Relaxed crystal structures

K2MnVO5 (Ima2), relaxed in r2SCAN+U:
{"group": "Ima2", "cell": {"a": 18.288, "b": 5.46, "c": 5.347}, "sites": [["K", "8c", 0.1047, 0.0071, 0.505], ["Mn", "4a", 0, 0, 0.0062], ["V", "4b", 0.25, 0.9211, 0.9516], ["O", "8c", 0.9978, 0.2502, 0.256], ["O", "8c", 0.1741, 0.0641, 0.027], ["O", "4b", 0.25, 0.8628, 0.6191]]}

KCrV3O5 (Pm), relaxed in r2SCAN+U:
{"group": "Pm", "cell": {"a": 5.427, "b": 3.111, "c": 13.152, "beta": 98.18}, "sites": [["K", "1a", 0.2825, 0, 0.8476], ["K", "1b", 0.7887, 0.5, 0.8559], ["Cr", "1a", 0.3594, 0, 0.0812], ["V", "1b", 0.8645, 0.5, 0.0849], ["V", "1a", 0.0887, 0, 0.2641], ["V", "1b", 0.592, 0.5, 0.267], ["V", "1a", 0.8195, 0, 0.4469], ["V", "1b", 0.3163, 0.5, 0.4448], ["Cr", "1a", 0.5489, 0, 0.6293], ["V", "1b", 0.044, 0.5, 0.6281], ["O", "1a", 0.0224, 0, 0.007], ["O", "1b", 0.4892, 0.5, 0.0083], ["O", "1a", 0.7154, 0, 0.176], ["O", "1b", 0.2381, 0.5, 0.1739], ["O", "1a", 0.4541, 0, 0.3563], ["O", "1b", 0.9545, 0.5, 0.3562], ["O", "1a", 0.1926, 0, 0.5365], ["O", "1b", 0.6712, 0.5, 0.5383], ["O", "1a", 0.8856, 0, 0.7046], ["O", "1b", 0.4187, 0.5, 0.7019]]}

Co2VO4 (Imma), relaxed in r2SCAN+U:
{"group": "Imma", "cell": {"a": 5.926, "b": 5.975, "c": 8.362}, "sites": [["Co", "4c", 0.25, 0.25, 0.25], ["Co", "4e", 0, 0.25, 0.6321], ["V", "4a", 0, 0, 0], ["O", "8h", 0, 0.0114, 0.2252], ["O", "8i", 0.221, 0.25, 0.9971]]}

MnV3O5 (P-1), relaxed in r2SCAN+U:
{"group": "P-1", "cell": {"a": 3.023, "b": 5.95, "c": 10.998, "alpha": 97.53, "beta": 97.01, "gamma": 90.88}, "sites": [["Mn", "2i", 0.0251, 0.2677, 0.0999], ["V", "2i", 0.1704, 0.5796, 0.3968], ["V", "2i", 0.1847, 0.0917, 0.3998], ["V", "2i", 0.4038, 0.2072, 0.813], ["O", "2i", 0.0839, 0.5732, 0.2158], ["O", "2i", 0.1343, 0.0258, 0.218], ["O", "2i", 0.3115, 0.658, 0.5881], ["O", "2i", 0.3142, 0.1603, 0.5988], ["O", "2i", 0.4723, 0.2428, 0.9814]]}

MnV3O5 (P21/m), relaxed in r2SCAN+U:
{"group": "P2_1/m", "cell": {"a": 2.937, "b": 12.592, "c": 5.08, "beta": 105.1}, "sites": [["Mn", "2e", 0.4745, 0.25, 0.9723], ["V", "2a", 0, 0, 0], ["V", "4f", 0.269, 0.6114, 0.5358], ["O", "2e", 0.8255, 0.25, 0.651], ["O", "4f", 0.0848, 0.1451, 0.1931], ["O", "4f", 0.3609, 0.0447, 0.7103]]}

Cr2V3O6 (C2), relaxed in r2SCAN+U:
{"group": "C2", "cell": {"a": 5.176, "b": 9.008, "c": 5.109, "beta": 109.44}, "sites": [["Cr", "2a", 0, 0.167, 0], ["Cr", "2b", 0, 0.6555, 0.5], ["V", "2a", 0, 0.8302, 0], ["V", "2b", 0, 1.0015, 0.5], ["V", "2b", 0, 0.3455, 0.5], ["O", "4c", 0.2363, 0.0097, 0.2443], ["O", "4c", 0.2619, 0.3133, 0.2679], ["O", "4c", 0.2667, 0.6754, 0.263]]}

Mn2V7O11 (P-1), relaxed in r2SCAN+U:
{"group": "P-1", "cell": {"a": 2.949, "b": 5.103, "c": 14.213, "alpha": 99.15, "beta": 90.5, "gamma": 106.08}, "sites": [["Mn", "2i", 0.4123, 0.8606, 0.7797], ["V", "1a", 0, 0, 0], ["V", "2i", 0.134, 0.2457, 0.4485], ["V", "2i", 0.2983, 0.5811, 0.1008], ["V", "2i", 0.3575, 0.7128, 0.3518], ["O", "1f", 0.5, 0, 0.5], ["O", "2i", 0.0284, 0.0288, 0.6761], ["O", "2i", 0.0401, 0.1311, 0.8691], ["O", "2i", 0.2343, 0.4566, 0.2235], ["O", "2i", 0.2406, 0.4946, 0.5883], ["O", "2i", 0.3497, 0.6906, 0.9599]]}

MnV3O5 (P-1), relaxed in r2SCAN+U:
{"group": "P-1", "cell": {"a": 5.214, "b": 5.218, "c": 8.122, "alpha": 71.47, "beta": 83.8, "gamma": 68.69}, "sites": [["Mn", "2i", 0.1535, 0.1616, 0.4928], ["V", "2i", 0.0094, 0.2839, 0.9106], ["V", "2i", 0.4884, 0.8071, 0.8973], ["V", "2i", 0.4921, 0.4119, 0.6957], ["O", "2i", 0.2633, 0.5311, 0.9124], ["O", "2i", 0.2702, 0.3878, 0.2697], ["O", "2i", 0.2712, 0.7297, 0.5049], ["O", "2i", 0.2715, 0.1611, 0.7184], ["O", "2i", 0.2757, 0.9318, 0.0988]]}
